Relaxed structures from a DFT study of bis(1-dimethylamino-2-propoxo)nickel adsorbed on bare Cu(111)

They can include metastable forms and reference structures, such as a clean host or a free molecule. Learned potentials proposed many of the starting structures, and made any amorphous part.

A slab (C10Cu108H24N2NiO2, net moment 0.5 μB), relaxed in vdW-DF2 with the first 54 atoms held:
147
Lattice="13.7917 0 0 -6.8958 11.9439 0 0 0 31.629" pbc="T T F"
Cu 3.065 0 5.271
Cu 7.662 0 5.271
Cu 12.259 0 5.271
Cu 0.766 1.327 5.271
Cu 5.363 1.327 5.271
Cu 9.961 1.327 5.271
Cu -1.533 2.655 5.271
Cu 3.065 2.655 5.271
Cu 7.662 2.655 5.271
Cu 0.767 3.981 5.271
Cu 5.363 3.981 5.271
Cu 9.961 3.981 5.271
Cu -1.533 5.308 5.271
Cu 3.065 5.308 5.271
Cu 7.662 5.308 5.271
Cu -3.831 6.636 5.271
Cu 0.766 6.636 5.271
Cu 5.363 6.636 5.271
Cu -1.533 7.963 5.271
Cu 3.065 7.963 5.271
Cu 7.662 7.963 5.271
Cu -3.831 9.289 5.271
Cu 0.767 9.289 5.271
Cu 5.363 9.289 5.271
Cu -6.13 10.617 5.271
Cu -1.533 10.617 5.271
Cu 3.065 10.617 5.271
Cu 1.533 0 7.439
Cu 6.13 0 7.439
Cu 10.726 0 7.439
Cu -0.766 1.327 7.439
Cu 3.831 1.327 7.439
Cu 8.428 1.327 7.439
Cu 1.533 2.655 7.439
Cu 6.13 2.655 7.439
Cu 10.726 2.655 7.439
Cu -0.766 3.981 7.439
Cu 3.831 3.981 7.439
Cu 8.428 3.981 7.439
Cu -3.065 5.308 7.439
Cu 1.533 5.308 7.439
Cu 6.13 5.308 7.439
Cu -0.767 6.636 7.439
Cu 3.831 6.636 7.439
Cu 8.428 6.636 7.439
Cu -3.065 7.963 7.439
Cu 1.533 7.963 7.439
Cu 6.13 7.963 7.439
Cu -5.363 9.289 7.439
Cu -0.767 9.289 7.439
Cu 3.831 9.289 7.439
Cu -3.065 10.617 7.439
Cu 1.533 10.617 7.439
Cu 6.13 10.617 7.439
Cu 2.28 1.3 9.571
Cu 6.883 1.296 9.586
Cu 11.47 1.302 9.574
Cu -0.022 2.633 9.565
Cu 4.584 2.624 9.583
Cu 9.182 2.624 9.573
Cu 6.881 3.944 9.578
Cu -2.295 3.987 9.63
Cu 2.281 3.955 9.559
Cu 4.591 5.283 9.567
Cu 9.187 5.292 9.581
Cu -2.305 6.599 9.628
Cu 2.248 6.609 9.618
Cu 6.889 6.605 9.568
Cu -0.015 7.919 9.636
Cu 4.583 7.93 9.571
Cu 9.192 7.96 9.615
Cu -2.328 9.254 9.632
Cu 2.283 9.266 9.574
Cu 6.876 9.265 9.569
Cu -4.595 10.56 9.631
Cu -0.017 10.582 9.579
Cu 4.579 10.589 9.583
Cu -2.312 11.914 9.581
Cu 2.28 11.913 9.587
Cu 6.878 11.922 9.57
Cu -0.029 5.312 9.688
Cu 3.05 0.004 11.707
Cu 0.744 1.276 11.732
Cu 9.935 1.28 11.748
Cu 3.057 2.61 11.745
Cu 12.244 2.564 11.717
Cu 0.788 3.887 11.7
Cu 5.35 3.936 11.749
Cu 9.896 3.904 11.712
Cu 3.075 5.237 11.677
Cu 7.614 5.259 11.724
Cu 5.335 6.589 11.734
Cu 9.871 6.586 11.711
Cu 3.071 7.95 11.703
Cu 7.578 7.922 11.709
Cu 0.763 9.275 11.736
Cu -1.519 10.618 11.728
Cu 7.591 10.59 11.703
Cu 5.328 11.899 11.747
Cu 5.349 1.297 11.754
Cu 7.632 2.608 11.755
Cu -1.523 7.942 11.758
Cu 5.329 9.254 11.75
Cu 3.043 10.582 11.755
Cu 0.755 11.914 11.76
Cu -1.517 5.192 11.885
Cu -3.915 9.309 11.922
Cu 0.817 6.613 11.994
O -1.846 5.603 13.866
Ni -2.815 7.266 13.883
O -3.448 9.076 13.937
H 0.721 4.392 14.305
H -5.745 10.666 14.328
H 2.89 5.498 14.356
H 8.096 5.845 14.451
N 1.001 6.458 14.524
H 2.964 7.266 14.458
H -1.341 3.02 14.594
H 7.971 8.118 14.674
H -4.242 11.523 14.711
C 2.456 6.377 14.835
H -0.603 7.798 14.935
H 0.998 8.536 14.881
C 0.366 5.181 14.978
C -4.919 10.733 15.043
C -1.177 5.143 15.057
C 0.443 7.656 15.208
C -4.169 9.402 15.152
C -1.63 3.708 15.394
C 8.57 5.783 15.43
H 11.076 3.669 15.493
H 9.166 4.871 15.468
C 8.683 8.239 15.496
N 9.457 6.963 15.632
H -1.475 5.801 15.88
H 2.62 6.303 15.922
H -3.415 9.508 15.948
H 0.733 4.936 15.991
H -5.33 11.017 16.017
H 7.79 5.736 16.204
H -1.18 3.361 16.33
H 0.528 7.569 16.304
H 8.115 8.441 16.418
C -3.704 6.88 16.978
H -3.189 5.926 17.08
H -2.982 7.685 17.109
H 9.329 6.953 17.772

The free adsorbate (C10H24N2NiO2), relaxed in rev-vdW-DF2:
39
C10H24N2NiO2
Ni -0.055 0.033 0.026
O -1.033 -0.463 -1.459
C -0.693 0.292 -2.59
C -1.818 0.254 -3.618
C -0.41 1.71 -2.113
N 0.488 1.624 -0.921
C 1.901 1.439 -1.327
C 0.38 2.843 -0.093
H 0.229 -0.109 -3.082
H -2.739 0.672 -3.183
H -1.559 0.823 -4.525
H -2.018 -0.786 -3.907
H -1.358 2.153 -1.772
H 0.041 2.369 -2.88
H 2.251 2.324 -1.891
H 1.991 0.549 -1.959
H 2.503 1.306 -0.421
H -0.664 2.978 0.213
H 1 2.714 0.801
H 0.712 3.724 -0.672
O 0.945 0.516 1.501
C 1.137 -0.558 2.381
C 1.478 -0.051 3.778
C -0.147 -1.377 2.375
N -0.552 -1.585 0.951
C -1.998 -1.875 0.854
C 0.205 -2.7 0.336
H 1.979 -1.212 2.043
H 2.386 0.566 3.734
H 1.657 -0.881 4.479
H 0.657 0.574 4.162
H -0.069 -2.352 2.894
H -0.938 -0.779 2.853
H -2.268 -1.955 -0.205
H -2.233 -2.814 1.387
H -2.561 -1.048 1.304
H -0.073 -2.761 -0.722
H 1.281 -2.507 0.419
H -0.036 -3.65 0.849

The free adsorbate (C10H24N2NiO2), relaxed in vdW-DF2:
39
C10H24N2NiO2
Ni -0.034 0.02 0.016
O -1.034 -0.473 -1.505
C -0.704 0.313 -2.641
C -1.854 0.286 -3.661
C -0.413 1.742 -2.155
N 0.517 1.665 -0.959
C 1.946 1.508 -1.39
C 0.398 2.892 -0.109
H 0.201 -0.082 -3.141
H -2.764 0.694 -3.213
H -1.609 0.864 -4.558
H -2.053 -0.744 -3.959
H -1.346 2.187 -1.804
H 0.024 2.391 -2.927
H 2.269 2.395 -1.949
H 2.044 0.629 -2.023
H 2.56 1.385 -0.501
H -0.637 3.007 0.205
H 1.024 2.765 0.771
H 0.71 3.777 -0.678
O 0.98 0.506 1.53
C 1.148 -0.579 2.431
C 1.471 -0.056 3.841
C -0.147 -1.408 2.418
N -0.553 -1.643 0.976
C -2.021 -1.922 0.872
C 0.203 -2.794 0.379
H 1.987 -1.228 2.112
H 2.377 0.55 3.806
H 1.631 -0.877 4.547
H 0.653 0.572 4.205
H -0.062 -2.368 2.944
H -0.941 -0.819 2.881
H -2.283 -2.013 -0.179
H -2.269 -2.844 1.412
H -2.571 -1.088 1.305
H -0.07 -2.875 -0.671
H 1.272 -2.613 0.463
H -0.05 -3.723 0.906
